Relaxed structures: P-3m1 HfS2(0001) on C2/c LuNbO4(22-1)

4 cells of HfS2(0001) on 1 of LuNbO4(22-1), with [1-100] along [1-10]; the film is strained by +2.9% and +1.1% in the plane and −1.2% along its normal. The learned potential PET-MAD placed the film on the substrate, for up to three pairs of terminations. DFT then relaxed up to 6 Å on each side of the interface, with the rest of the substrate held and the rest of the film rigid, and the same atoms of each slab alone.

The interface (16 Hf, 14 Lu, 14 Nb, 56 O and 32 S atoms), relaxed in r2SCAN+rVV10:
132
Lattice="6.385 0 0 -0.1143 7.4363 0 0 0 56" pbc="T T F"
O 4.038 3.954 6.748
O 0.327 4.419 7.842
O 2.681 6.439 7.801
O 0.212 0.345 7.978
Nb 4.392 4.169 8.42
Nb 0.98 6.111 8.42
Lu 4.401 0.349 8.639
Lu 0.993 2.435 8.659
O 5.173 2.448 8.943
O 2.691 3.79 9.213
O 5.026 5.901 9.189
O 2.446 0.925 9.637
O 1.118 5.865 10.276
O 0.732 2.743 10.748
O 4.832 0.648 10.791
O 4.626 4.105 11.129
Nb 5.389 2.41 11.391
Lu 2.357 4.275 11.402
Nb 2.54 0.535 11.488
Lu 5.578 6.094 11.473
O 3.24 6.292 11.895
O 3.157 2.245 12.084
O 0.834 0.279 12.151
O 0.469 4.61 12.637
O 5.584 2.136 13.209
O 2.897 4.463 13.723
O 5.22 6.493 13.667
O 2.809 0.467 13.953
Nb 3.497 6.194 14.293
Lu 0.496 0.618 14.362
Lu 3.72 2.478 14.4
Nb 0.605 4.339 14.469
O 1.407 2.63 14.809
O 1.205 6.07 15.039
O 5.267 4.04 15.095
O 5.017 0.961 15.553
O 3.633 5.923 16.125
O 1.06 0.814 16.638
O 3.383 2.844 16.583
O 0.858 4.254 16.868
Nb 1.661 2.545 17.209
Lu 4.93 4.406 17.277
Lu 1.769 6.266 17.316
Nb 5.153 0.69 17.384
O 5.841 6.417 17.725
O 3.431 0.391 18.01
O 5.753 2.421 17.955
O 3.066 4.748 18.468
O 1.796 2.274 19.04
O 1.432 6.631 19.498
O 5.495 4.601 19.554
O 5.407 0.605 19.784
Nb 6.095 6.332 20.124
Lu 3.094 0.756 20.193
Lu 6.318 2.616 20.231
Nb 3.202 4.477 20.3
O 4.005 2.768 20.64
O 1.48 4.178 20.926
O 3.803 6.208 20.87
O 1.23 1.099 21.384
O 6.219 6.067 21.957
O 5.983 2.935 22.422
O 3.661 0.981 22.49
O 3.44 4.382 22.692
Nb 4.27 2.704 23.102
Lu 1.118 4.55 23.083
Nb 1.407 0.836 23.203
Lu 4.346 6.413 23.163
O 2.07 6.558 23.522
O 1.969 2.575 23.789
O 6.07 0.505 23.856
O 5.558 4.794 24.212
O 4.325 2.305 24.944
O 1.7 4.716 25.264
O 4.006 6.913 25.363
O 1.673 0.776 25.63
Lu 5.829 0.818 25.957
Lu 2.4 2.867 25.989
Nb 2.277 6.431 25.96
Nb 5.695 4.554 26.058
O 0.185 2.879 26.361
O 0.067 6.252 26.476
O 3.963 4.358 26.603
O 2.489 6.48 27.748
S 1.253 1.02 29.006
S 1.284 4.254 28.977
S 4.836 6.346 29.041
S 4.572 2.542 29.068
Hf 2.417 6.372 29.799
Hf 5.645 4.478 30.529
Hf 5.696 0.736 30.62
Hf 2.488 2.614 30.555
S 3.454 0.624 31.718
S 3.439 4.614 31.679
S 0.468 6.315 31.732
S 0.325 2.639 31.959
S 1.425 0.771 34.84
S 4.589 2.63 34.84
S 1.368 4.489 34.84
S 4.532 6.348 34.84
Hf 5.68 0.779 36.243
Hf 2.459 2.638 36.243
Hf 5.623 4.497 36.243
Hf 2.402 6.356 36.243
S 3.547 0.786 37.646
S 0.326 2.645 37.646
S 3.49 4.504 37.646
S 0.269 6.363 37.646
S 1.425 0.771 40.655
S 4.589 2.63 40.655
S 1.368 4.489 40.655
S 4.532 6.348 40.655
Hf 5.68 0.779 42.057
Hf 2.459 2.638 42.057
Hf 5.623 4.497 42.057
Hf 2.402 6.356 42.057
S 3.547 0.786 43.461
S 0.326 2.645 43.461
S 3.49 4.504 43.461
S 0.269 6.363 43.461
S 1.409 0.79 46.469
S 4.573 2.649 46.469
S 1.352 4.508 46.469
S 4.516 6.367 46.469
Hf 5.664 0.791 47.87
Hf 2.443 2.651 47.87
Hf 5.607 4.51 47.87
Hf 2.386 6.369 47.87
S 3.533 0.805 49.271
S 0.312 2.664 49.271
S 3.476 4.523 49.271
S 0.255 6.382 49.271

The strained slab of P-3m1 HfS2(0001) alone (16 Hf and 32 S atoms), relaxed in r2SCAN+rVV10:
48
Lattice="6.385 0 0 -0.1143 7.4363 0 0 0 33.6" pbc="T T F"
S 1.451 0.755 6.666
S 4.615 2.614 6.666
S 1.394 4.473 6.667
S 4.558 6.331 6.667
Hf 5.702 0.76 8.072
Hf 2.481 2.619 8.074
Hf 5.645 4.479 8.074
Hf 2.424 6.338 8.073
S 3.57 0.766 9.48
S 0.348 2.625 9.48
S 3.512 4.485 9.48
S 0.291 6.344 9.48
S 1.43 0.767 12.485
S 4.594 2.626 12.485
S 1.373 4.485 12.485
S 4.537 6.344 12.485
Hf 5.685 0.775 13.887
Hf 2.464 2.634 13.887
Hf 5.628 4.493 13.887
Hf 2.407 6.352 13.887
S 3.552 0.782 15.291
S 0.331 2.641 15.291
S 3.494 4.5 15.291
S 0.273 6.359 15.291
S 1.43 0.767 18.3
S 4.594 2.626 18.3
S 1.373 4.485 18.3
S 4.537 6.344 18.3
Hf 5.685 0.775 19.702
Hf 2.464 2.634 19.702
Hf 5.628 4.493 19.702
Hf 2.407 6.352 19.702
S 3.552 0.782 21.105
S 0.331 2.641 21.105
S 3.494 4.5 21.105
S 0.273 6.359 21.105
S 1.414 0.786 24.114
S 4.578 2.645 24.114
S 1.357 4.504 24.114
S 4.521 6.363 24.114
Hf 5.669 0.788 25.515
Hf 2.448 2.647 25.515
Hf 5.612 4.506 25.515
Hf 2.391 6.365 25.515
S 3.538 0.801 26.916
S 0.317 2.66 26.916
S 3.481 4.519 26.916
S 0.26 6.378 26.916
